Relaxed structures from a DFT study of Ti on Sc's site at the antiphase boundary on (111) in Al3Sc (Pm-3m)

They can include metastable forms and reference structures, such as a clean host or a free molecule. Learned potentials proposed many of the starting structures, and made any amorphous part.

A guest at one site (Al90Sc29Ti), relaxed in r2SCAN:
120
Lattice="8.6692 -5.0052 0 0 10.0104 0 -1.3245 -0.7647 23.8138" pbc="T T T"
Sc 5.719 -3.372 1.204
Al 1.385 -0.869 1.208
Al 4.274 -0.869 1.208
Al 7.164 -0.869 1.208
Al -0.061 1.634 1.208
Sc 2.829 1.634 1.204
Al 5.719 1.634 1.208
Al 1.384 4.136 1.208
Al 4.274 4.136 1.208
Al 7.164 4.136 1.208
Sc -0.06 6.639 1.204
Al 2.829 6.639 1.208
Al 7.159 -4.206 3.58
Sc 2.826 -1.704 3.562
Al 5.717 -1.708 3.579
Al 1.385 0.8 3.576
Al 4.27 0.799 3.579
Al 7.165 0.8 3.576
Sc -0.063 3.3 3.562
Al 2.827 3.298 3.579
Sc 5.716 3.3 3.563
Al 1.38 5.805 3.579
Al 4.275 5.805 3.576
Al -0.063 8.302 3.58
Al 4.274 -2.534 5.935
Al 7.172 -2.531 5.939
Al 2.828 -0.037 5.937
Al 1.382 2.468 5.937
Al 4.286 2.475 5.944
Al 7.16 2.47 5.94
Al -0.058 4.968 5.935
Al 5.719 4.966 5.94
Al 1.394 7.477 5.939
Sc -0.067 -0.039 5.961
Sc 5.718 -0.029 5.96
Sc 2.834 4.967 5.96
Sc 5.724 -3.364 8.306
Al 1.377 -0.865 8.313
Al 4.296 -0.854 8.313
Al 7.155 -0.86 8.313
Al -0.061 1.625 8.313
Sc 2.831 1.634 8.312
Al 5.722 1.647 8.332
Al 1.408 4.148 8.313
Al 4.288 4.132 8.332
Al 7.165 4.137 8.341
Sc -0.051 6.639 8.306
Al 2.833 6.627 8.313
Ti 5.745 3.317 10.527
Sc 2.853 -1.696 10.579
Sc -0.043 3.319 10.579
Al 1.398 0.807 10.72
Al 7.154 0.852 10.727
Al 4.315 5.77 10.727
Al 7.174 -4.227 10.769
Al 5.744 -1.694 10.774
Al 4.325 0.848 10.771
Al 2.897 3.321 10.771
Al 1.405 5.821 10.774
Al -0.074 8.326 10.769
Al 7.242 2.543 13.037
Al 5.823 5 13.037
Al 4.369 -2.494 13.071
Al 0.061 0.035 13.131
Al 2.94 0.024 13.073
Al 5.825 0.009 13.136
Al 1.491 2.534 13.073
Al 0.024 5.031 13.071
Al 2.921 5.04 13.136
Sc 4.387 2.533 13.241
Sc 7.266 -2.492 13.271
Sc 1.475 7.538 13.271
Al 1.504 -0.795 15.548
Sc 4.39 -0.809 15.545
Al 7.281 -0.798 15.548
Al 0.063 1.7 15.548
Al 2.939 1.697 15.537
Al 5.84 1.697 15.536
Sc 1.494 4.207 15.545
Al 4.39 4.209 15.536
Sc 7.279 4.202 15.532
Al 2.949 6.705 15.548
Al 5.825 -3.315 15.551
Al 0.042 6.702 15.551
Al 7.285 -4.136 17.92
Al 2.941 -1.64 17.919
Al 5.841 -1.637 17.921
Sc 1.508 0.871 17.905
Al 4.395 0.87 17.918
Sc 7.283 0.87 17.905
Al 0.05 3.367 17.919
Al 2.951 3.371 17.918
Al 5.829 3.365 17.913
Al 1.503 5.877 17.921
Sc 4.395 5.872 17.905
Al 0.06 8.377 17.92
Al 4.398 -2.464 20.281
Sc 7.288 -2.466 20.297
Al 0.059 0.034 20.283
Al 2.956 0.034 20.281
Al 5.838 0.035 20.284
Al 1.507 2.543 20.281
Sc 4.397 2.539 20.295
Al 7.287 2.542 20.28
Al 0.065 5.04 20.281
Al 2.949 5.039 20.284
Al 5.845 5.039 20.28
Sc 1.508 7.545 20.297
Al 5.84 -3.302 22.652
Al 1.506 -0.8 22.652
Sc 4.395 -0.8 22.656
Al 7.285 -0.799 22.652
Al 0.06 1.704 22.652
Al 2.95 1.703 22.652
Al 5.839 1.704 22.652
Sc 1.505 4.206 22.656
Al 4.395 4.205 22.652
Sc 7.285 4.206 22.655
Al 0.06 6.709 22.652
Al 2.95 6.708 22.652

A guest at one site (Al90Sc29Ti), relaxed in r2SCAN:
120
Lattice="8.6692 -5.0052 0 0 10.0104 0 -1.3245 -0.7647 23.8138" pbc="T T T"
Sc 5.72 -3.371 1.208
Al 1.386 -0.869 1.211
Al 4.274 -0.869 1.211
Al 7.166 -0.869 1.211
Al -0.059 1.635 1.211
Sc 2.83 1.634 1.21
Al 5.72 1.636 1.212
Al 1.385 4.136 1.211
Al 4.276 4.136 1.212
Al 7.164 4.136 1.212
Sc -0.059 6.639 1.208
Al 2.83 6.64 1.211
Al 7.158 -4.206 3.58
Sc 2.828 -1.698 3.572
Al 5.72 -1.708 3.58
Al 1.389 0.802 3.58
Al 4.268 0.801 3.583
Al 7.168 0.799 3.577
Sc -0.057 3.298 3.572
Al 2.828 3.296 3.583
Sc 5.712 3.298 3.574
Al 1.381 5.807 3.58
Al 4.276 5.808 3.577
Al -0.064 8.302 3.58
Al 4.27 -2.532 5.942
Al 7.179 -2.531 5.946
Sc -0.065 -0.038 5.945
Sc 5.726 -0.038 5.947
Al 7.159 2.47 5.943
Al -0.058 4.963 5.942
Sc 2.83 4.977 5.947
Al 5.719 4.965 5.943
Al 1.398 7.483 5.946
Al 2.831 -0.019 5.962
Al 1.399 2.462 5.962
Al 4.266 2.463 5.965
Sc 5.723 -3.37 8.31
Al 7.159 -0.866 8.306
Al 1.4 -0.832 8.302
Al 4.276 -0.824 8.306
Al -0.02 1.629 8.302
Ti 2.835 1.637 8.26
Al 5.684 1.625 8.306
Al 1.425 4.115 8.306
Al 4.249 4.11 8.306
Al 7.187 4.149 8.305
Sc -0.057 6.641 8.31
Al 2.83 6.632 8.306
Sc 2.85 -1.697 10.575
Sc -0.045 3.316 10.575
Sc 5.746 3.318 10.573
Al 1.422 0.821 10.65
Al 4.278 0.832 10.727
Al 7.166 0.806 10.714
Al 2.86 3.288 10.727
Al 4.281 5.803 10.714
Al 7.201 -4.188 10.767
Al 5.74 -1.685 10.763
Al 1.41 5.814 10.763
Al -0.027 8.33 10.767
Al 2.918 0.019 13.049
Al 1.475 2.517 13.049
Al 4.367 -2.482 13.073
Al 0.049 0.028 13.12
Al 5.827 0.029 13.128
Al 7.26 2.524 13.075
Al 0.034 5.023 13.073
Al 2.938 5.032 13.128
Al 5.816 5.026 13.075
Sc 7.256 -2.479 13.274
Sc 4.371 2.524 13.262
Sc 1.481 7.523 13.274
Al 1.501 -0.798 15.548
Sc 4.387 -0.8 15.538
Al 7.282 -0.794 15.549
Al 0.059 1.699 15.548
Al 2.932 1.693 15.544
Al 5.842 1.7 15.547
Sc 1.501 4.2 15.538
Al 4.394 4.209 15.547
Sc 7.279 4.203 15.545
Al 2.953 6.703 15.549
Al 5.821 -3.312 15.554
Al 0.042 6.697 15.554
Al 7.283 -4.134 17.923
Al 2.94 -1.639 17.919
Al 5.84 -1.635 17.923
Sc 1.505 0.869 17.908
Al 4.394 0.87 17.922
Sc 7.284 0.869 17.911
Al 0.05 3.366 17.919
Al 2.95 3.37 17.922
Al 5.829 3.366 17.918
Al 1.504 5.875 17.923
Sc 4.394 5.874 17.911
Al 0.061 8.374 17.923
Al 4.397 -2.462 20.284
Sc 7.287 -2.466 20.302
Al 0.06 0.034 20.288
Al 2.955 0.035 20.284
Al 5.838 0.034 20.287
Al 1.508 2.542 20.284
Sc 4.398 2.539 20.301
Al 7.288 2.543 20.284
Al 0.066 5.039 20.284
Al 2.948 5.039 20.287
Al 5.846 5.04 20.284
Sc 1.508 7.544 20.302
Al 5.841 -3.301 22.657
Al 1.506 -0.799 22.657
Sc 4.396 -0.799 22.659
Al 7.285 -0.8 22.657
Al 0.061 1.704 22.657
Al 2.951 1.704 22.656
Al 5.839 1.704 22.657
Sc 1.506 4.206 22.659
Al 4.396 4.205 22.657
Sc 7.285 4.206 22.659
Al 0.062 6.709 22.657
Al 2.95 6.709 22.657

A guest at one site (Al90Sc29Ti), relaxed in r2SCAN:
120
Lattice="8.6692 -5.0052 0 0 10.0104 0 -1.3245 -0.7647 23.8138" pbc="T T T"
Sc 5.724 -3.374 1.216
Al 1.382 -0.867 1.218
Al 4.275 -0.87 1.212
Al 7.166 -0.868 1.212
Al -0.06 1.631 1.218
Sc 2.825 1.631 1.216
Al 5.718 1.634 1.212
Al 1.384 4.137 1.212
Al 4.274 4.135 1.212
Al 7.167 4.138 1.218
Sc -0.06 6.645 1.216
Al 2.831 6.64 1.212
Al 7.176 -4.215 3.61
Sc 2.833 -1.708 3.56
Al 5.719 -1.715 3.585
Al 1.368 0.79 3.607
Al 4.262 0.801 3.585
Al 7.17 0.806 3.582
Sc -0.063 3.308 3.56
Al 2.824 3.29 3.585
Sc 5.711 3.297 3.561
Al 1.374 5.811 3.585
Al 4.283 5.807 3.582
Al -0.062 8.322 3.61
Al 7.188 -2.561 5.933
Al 4.272 -2.536 5.93
Ti -0.064 -0.037 5.95
Al 2.797 -0.037 5.929
Sc 5.718 -0.036 5.941
Al 1.366 2.441 5.929
Al 4.283 2.473 5.934
Al 7.179 2.495 5.929
Al -0.06 4.968 5.93
Sc 2.828 4.97 5.941
Al 5.751 4.97 5.929
Al 1.376 7.506 5.933
Sc 5.715 -3.367 8.305
Al 1.368 -0.857 8.264
Al 4.285 -0.861 8.285
Al 7.163 -0.871 8.288
Al -0.058 1.614 8.264
Sc 2.837 1.638 8.303
Al 5.721 1.631 8.287
Al 1.397 4.141 8.285
Al 4.273 4.139 8.287
Al 7.194 4.154 8.26
Sc -0.058 6.633 8.305
Al 2.827 6.639 8.288
Sc 2.844 -1.686 10.557
Sc -0.038 3.306 10.557
Sc 5.748 3.318 10.553
Al 1.396 0.806 10.706
Al 7.178 0.803 10.718
Al 4.285 5.814 10.718
Al 7.19 -4.194 10.762
Al 5.742 -1.69 10.768
Al 4.298 0.817 10.769
Al 2.856 3.314 10.769
Al 1.407 5.818 10.768
Al -0.037 8.324 10.762
Al 4.368 -2.479 13.072
Al 0.051 0.03 13.123
Al 2.929 0.019 13.073
Al 5.827 0.028 13.13
Al 1.481 2.527 13.073
Al 7.259 2.525 13.069
Al 0.037 5.022 13.072
Al 2.937 5.032 13.13
Al 5.817 5.024 13.069
Sc 7.263 -2.481 13.271
Sc 4.376 2.526 13.271
Sc 1.483 7.531 13.271
Al 1.504 -0.796 15.549
Sc 4.391 -0.802 15.547
Al 7.283 -0.794 15.549
Al 0.063 1.7 15.549
Al 5.844 1.7 15.549
Sc 1.5 4.204 15.547
Al 4.394 4.211 15.549
Sc 7.281 4.204 15.542
Al 2.954 6.705 15.549
Al 5.823 -3.312 15.551
Al 2.933 1.693 15.55
Al 0.043 6.699 15.551
Al 7.284 -4.135 17.926
Al 2.94 -1.639 17.923
Al 5.842 -1.635 17.926
Sc 1.506 0.87 17.912
Al 4.395 0.871 17.926
Sc 7.285 0.869 17.912
Al 0.05 3.366 17.923
Al 2.952 3.371 17.926
Al 5.831 3.367 17.922
Al 1.505 5.877 17.926
Sc 4.395 5.875 17.912
Al 0.061 8.376 17.926
Al 4.397 -2.463 20.287
Sc 7.288 -2.466 20.304
Al 0.06 0.035 20.291
Al 2.955 0.035 20.287
Al 5.839 0.034 20.291
Al 1.508 2.542 20.287
Sc 4.398 2.539 20.303
Al 7.287 2.542 20.288
Al 0.066 5.04 20.287
Al 2.949 5.04 20.291
Al 5.845 5.04 20.288
Sc 1.508 7.544 20.304
Al 5.84 -3.302 22.659
Al 1.505 -0.799 22.66
Sc 4.396 -0.799 22.663
Al 7.285 -0.799 22.659
Al 0.061 1.703 22.66
Al 2.951 1.704 22.659
Al 5.841 1.704 22.659
Sc 1.506 4.206 22.663
Al 4.396 4.206 22.659
Sc 7.285 4.206 22.666
Al 0.06 6.709 22.659
Al 2.951 6.709 22.659

A guest at one site (Al90Sc29Ti), relaxed in r2SCAN:
120
Lattice="8.6692 -5.0052 0 0 10.0104 0 -1.3245 -0.7647 23.8138" pbc="T T T"
Sc 5.72 -3.365 1.204
Al 1.378 -0.867 1.217
Al 4.279 -0.864 1.217
Al 7.159 -0.864 1.217
Al -0.062 1.627 1.217
Sc 2.824 1.63 1.204
Al 5.719 1.652 1.241
Al 1.391 4.138 1.217
Al 4.29 4.127 1.241
Al 7.148 4.127 1.241
Sc -0.055 6.636 1.204
Al 2.831 6.632 1.217
Ti 5.715 3.3 3.549
Al 7.143 -4.235 3.57
Sc 2.827 -1.705 3.556
Al 5.717 -1.71 3.571
Al 1.387 0.801 3.568
Al 4.286 0.828 3.57
Al 7.148 0.829 3.568
Sc -0.063 3.301 3.556
Al 2.86 3.298 3.57
Al 1.378 5.806 3.571
Al 4.292 5.776 3.568
Al -0.096 8.303 3.57
Al 4.278 -2.542 5.917
Al 7.168 -2.538 5.92
Sc -0.055 -0.032 5.938
Al 2.833 -0.03 5.917
Sc 5.718 -0.043 5.939
Al 1.391 2.468 5.917
Al 4.302 2.484 5.892
Al 7.144 2.481 5.889
Al 5.72 4.946 5.889
Al -0.062 4.976 5.917
Sc 2.822 4.974 5.939
Al 1.386 7.477 5.92
Sc 5.724 -3.374 8.29
Al 1.38 -0.864 8.295
Al 4.293 -0.859 8.292
Al 7.16 -0.866 8.295
Al -0.059 1.627 8.295
Sc 2.838 1.639 8.29
Al 5.721 1.635 8.286
Al 1.402 4.148 8.292
Al 4.276 4.137 8.286
Al 7.176 4.143 8.283
Sc -0.06 6.644 8.29
Al 2.83 6.633 8.295
Sc 2.851 -1.69 10.568
Sc -0.038 3.315 10.568
Sc 5.741 3.314 10.566
Al 1.397 0.807 10.715
Al 7.177 0.808 10.714
Al 4.288 5.812 10.714
Al 7.187 -4.189 10.769
Al 5.746 -1.691 10.77
Al 4.298 0.816 10.769
Al 2.856 3.314 10.769
Al 1.408 5.821 10.77
Al -0.034 8.319 10.769
Al 4.369 -2.481 13.075
Al 0.047 0.027 13.13
Al 2.927 0.018 13.075
Al 5.827 0.027 13.13
Al 1.479 2.526 13.075
Al 7.258 2.525 13.076
Al 0.036 5.024 13.075
Al 2.937 5.033 13.13
Al 5.816 5.023 13.076
Sc 7.263 -2.481 13.277
Sc 4.373 2.525 13.278
Sc 1.483 7.53 13.277
Sc 4.391 -0.802 15.549
Sc 1.501 4.203 15.549
Sc 7.281 4.203 15.55
Al 5.822 -3.312 15.556
Al 1.504 -0.794 15.554
Al 7.283 -0.794 15.554
Al 0.064 1.7 15.554
Al 2.933 1.693 15.557
Al 5.843 1.7 15.554
Al 4.394 4.21 15.554
Al 0.042 6.698 15.556
Al 2.954 6.704 15.554
Al 7.284 -4.135 17.93
Al 2.941 -1.639 17.926
Al 5.84 -1.635 17.93
Sc 1.506 0.869 17.916
Al 4.394 0.87 17.931
Sc 7.285 0.869 17.916
Al 0.051 3.366 17.926
Al 2.951 3.371 17.931
Al 5.83 3.366 17.927
Al 1.504 5.875 17.93
Sc 4.395 5.874 17.916
Al 0.061 8.376 17.93
Al 4.397 -2.462 20.29
Sc 7.287 -2.466 20.308
Al 0.06 0.035 20.294
Al 2.956 0.035 20.291
Al 5.838 0.034 20.295
Al 1.508 2.543 20.291
Sc 4.398 2.539 20.311
Al 7.286 2.543 20.291
Al 0.066 5.039 20.29
Al 2.949 5.038 20.295
Al 5.846 5.038 20.291
Sc 1.508 7.544 20.308
Al 5.84 -3.301 22.66
Al 1.505 -0.799 22.66
Sc 4.395 -0.794 22.671
Al 7.286 -0.799 22.66
Al 0.061 1.702 22.66
Al 2.954 1.705 22.665
Al 5.837 1.706 22.666
Sc 1.51 4.203 22.671
Al 4.396 4.202 22.666
Sc 7.28 4.203 22.671
Al 0.061 6.708 22.66
Al 2.951 6.71 22.66

A guest at one site (Al90Sc29Ti), relaxed in r2SCAN:
120
Lattice="8.6692 -5.0052 0 0 10.0104 0 -1.3245 -0.7647 23.8138" pbc="T T T"
Sc 5.719 -3.371 1.201
Al 7.164 -0.869 1.204
Al 1.401 -0.84 1.204
Al 4.258 -0.84 1.204
Al -0.027 1.633 1.204
Ti 2.83 1.634 1.197
Al 5.686 1.634 1.204
Al 1.402 4.108 1.204
Al 4.258 4.107 1.204
Al 7.164 4.136 1.205
Sc -0.06 6.638 1.201
Al 2.83 6.639 1.204
Al 1.402 0.81 3.529
Al 4.253 0.809 3.532
Al 2.827 3.278 3.532
Al 7.166 -4.207 3.558
Sc 2.827 -1.711 3.551
Al 5.715 -1.702 3.558
Al 7.158 0.798 3.555
Sc -0.069 3.304 3.551
Sc 5.722 3.304 3.551
Al 1.384 5.8 3.558
Al 4.27 5.8 3.555
Al -0.061 8.309 3.558
Al 4.272 -2.537 5.921
Al 7.173 -2.531 5.924
Sc -0.056 -0.033 5.927
Al 2.83 -0.031 5.913
Sc 5.714 -0.033 5.927
Al 1.388 2.466 5.913
Al 4.281 2.472 5.918
Al 7.163 2.471 5.921
Al -0.061 4.968 5.921
Sc 2.829 4.965 5.927
Al 5.721 4.968 5.921
Al 1.395 7.478 5.924
Sc 5.723 -3.369 8.297
Al 1.38 -0.865 8.294
Al 4.292 -0.859 8.291
Al 7.16 -0.865 8.294
Al -0.059 1.628 8.294
Sc 2.833 1.636 8.293
Al 5.721 1.628 8.294
Al 1.403 4.146 8.291
Al 4.271 4.14 8.294
Al 7.181 4.146 8.292
Sc -0.056 6.641 8.297
Al 2.831 6.633 8.294
Sc 2.851 -1.691 10.571
Sc -0.039 3.315 10.571
Sc 5.74 3.314 10.572
Al 1.396 0.806 10.716
Al 7.176 0.806 10.716
Al 4.287 5.812 10.716
Al 7.187 -4.189 10.772
Al 5.745 -1.691 10.772
Al 4.297 0.816 10.771
Al 2.855 3.314 10.771
Al 1.408 5.821 10.772
Al -0.034 8.319 10.772
Al 4.368 -2.481 13.079
Al 0.048 0.028 13.134
Al 2.926 0.018 13.078
Al 5.827 0.027 13.133
Al 1.479 2.525 13.078
Al 7.259 2.524 13.079
Al 0.036 5.024 13.079
Al 2.937 5.033 13.133
Al 5.816 5.024 13.079
Sc 7.262 -2.481 13.282
Sc 4.373 2.525 13.281
Sc 1.483 7.53 13.282
Al 5.822 -3.312 15.561
Al 1.504 -0.795 15.559
Sc 4.391 -0.802 15.552
Al 7.284 -0.795 15.558
Al 0.064 1.7 15.559
Al 2.934 1.694 15.562
Al 5.843 1.7 15.558
Sc 1.501 4.204 15.552
Al 4.394 4.21 15.558
Sc 7.281 4.204 15.552
Al 0.043 6.698 15.561
Al 2.953 6.705 15.558
Al 7.284 -4.134 17.935
Al 2.939 -1.639 17.93
Al 5.842 -1.635 17.934
Sc 1.506 0.869 17.925
Al 4.394 0.871 17.934
Sc 7.285 0.869 17.921
Al 0.05 3.365 17.93
Al 2.952 3.37 17.934
Al 5.829 3.366 17.929
Al 1.505 5.877 17.934
Sc 4.395 5.874 17.921
Al 0.062 8.375 17.935
Al 4.399 -2.462 20.292
Sc 7.293 -2.469 20.317
Al 0.062 0.036 20.301
Al 2.953 0.036 20.298
Al 5.84 0.033 20.296
Al 1.508 2.539 20.298
Sc 4.392 2.536 20.317
Al 7.285 2.543 20.292
Al 0.067 5.041 20.292
Al 2.949 5.041 20.296
Al 5.845 5.038 20.292
Sc 1.508 7.551 20.317
Al 5.846 -3.301 22.665
Al 1.506 -0.781 22.69
Sc 4.401 -0.802 22.659
Al 7.287 -0.806 22.666
Al 0.077 1.694 22.69
Al 2.934 1.694 22.691
Al 5.833 1.705 22.666
Sc 1.506 4.213 22.659
Al 4.393 4.199 22.666
Sc 7.279 4.203 22.659
Al 0.065 6.713 22.665
Al 2.946 6.714 22.666
